Relaxed crystal structures

La2MnO4 (Cmce), relaxed in r2SCAN:
{"group": "Cmce", "cell": {"a": 5.6, "b": 12.486, "c": 5.836}, "sites": [["Mn", "4a", 0, 0, 0], ["La", "8f", 0, 0.3613, 0.0144], ["O", "8e", 0.25, 0.0238, 0.25], ["O", "8f", 0, 0.1839, -0.0844]]}

La2Mn2O2S3 (I-4m2), relaxed in r2SCAN:
{"group": "I-4m2", "cell": {"a": 3.968, "c": 22.988}, "sites": [["La", "4e", 0, 0, 0.1948], ["Mn", "4f", 0, 0.5, 0.0586], ["O", "2c", 0, 0.5, 0.25], ["O", "2d", 0, 0.5, 0.75], ["S", "2a", 0, 0, 0], ["S", "4e", 0, 0, 0.3795]]}

La2MnTiO6 (P21/c), relaxed in r2SCAN:
{"group": "P2_1/n", "cell": {"a": 5.596, "b": 5.704, "c": 7.951, "beta": 90.11}, "sites": [["Mn", "2c", 0, 0.5, 0], ["Ti", "2b", 0.5, 0, 0], ["La", "4e", 0.9906, 0.0438, 0.2492], ["O", "4e", 0.0881, 0.4735, 0.2611], ["O", "4e", 0.6944, 0.2822, 0.0488], ["O", "4e", 0.2186, 0.196, 0.9551]]}

LaMnO(BO3) (Pnma), relaxed in r2SCAN:
{"group": "Pnma", "cell": {"a": 5.992, "b": 6.555, "c": 8.675}, "sites": [["Mn", "4a", 0, 0, 0], ["La", "4c", 0.0167, 0.25, 0.3898], ["B", "4c", 0.1964, 0.25, 0.7201], ["O", "4c", 0.9109, 0.25, 0.1344], ["O", "4c", 0.2048, 0.25, 0.878], ["O", "8d", 0.1901, 0.0699, 0.6346]]}

LaMn2TaO6 (P42/n), relaxed in r2SCAN:
{"group": "P4_2/n", "origin": 2, "cell": {"a": 7.822, "c": 8.059}, "sites": [["La", "4e", 0.75, 0.25, 0.2272], ["Mn", "2a", 0.25, 0.25, 0.25], ["Mn", "2b", 0.25, 0.25, 0.75], ["Mn", "4c", 0, 0, 0], ["Ta", "4d", 0, 0, 0.5], ["O", "8g", 0.949, 0.5707, 0.2332], ["O", "8g", 0.7637, 0.955, 0.5858], ["O", "8g", 0.7424, 0.0667, 0.9712]]}

La2Mn2SiO7 (P-421m), relaxed in r2SCAN:
{"group": "P-42_1m", "cell": {"a": 7.822, "c": 5.528}, "sites": [["La", "4e", 0.3354, 0.1646, 0.5307], ["Si", "2a", 0, 0, 0], ["Mn", "4e", 0.1221, 0.3779, 0.9924], ["O", "2c", 0.5, 0, 0.2507], ["O", "4e", 0.1444, 0.3556, 0.3357], ["O", "8f", 0.0855, 0.1448, 0.8226]]}

La2Mn2SiO7 (P-421m), relaxed in HSE06:
{"group": "P-42_1m", "cell": {"a": 7.874, "c": 5.542}, "sites": [["La", "4e", 0.3394, 0.1606, 0.5232], ["Si", "2a", 0, 0, 0], ["Mn", "4e", 0.1357, 0.3643, 0.9939], ["O", "2c", 0.5, 0, 0.2294], ["O", "4e", 0.1407, 0.3593, 0.3481], ["O", "8f", 0.1009, 0.1332, 0.8245]]}

La2Mn2GeO7 (P-421m), relaxed in r2SCAN:
{"group": "P-42_1m", "cell": {"a": 7.914, "c": 5.534}, "sites": [["La", "4e", 0.3351, 0.1649, 0.5262], ["Ge", "2a", 0, 0, 0], ["Mn", "4e", 0.1186, 0.3814, 0.9892], ["O", "2c", 0.5, 0, 0.2565], ["O", "4e", 0.1454, 0.3546, 0.3288], ["O", "8f", 0.0814, 0.1564, 0.8066]]}
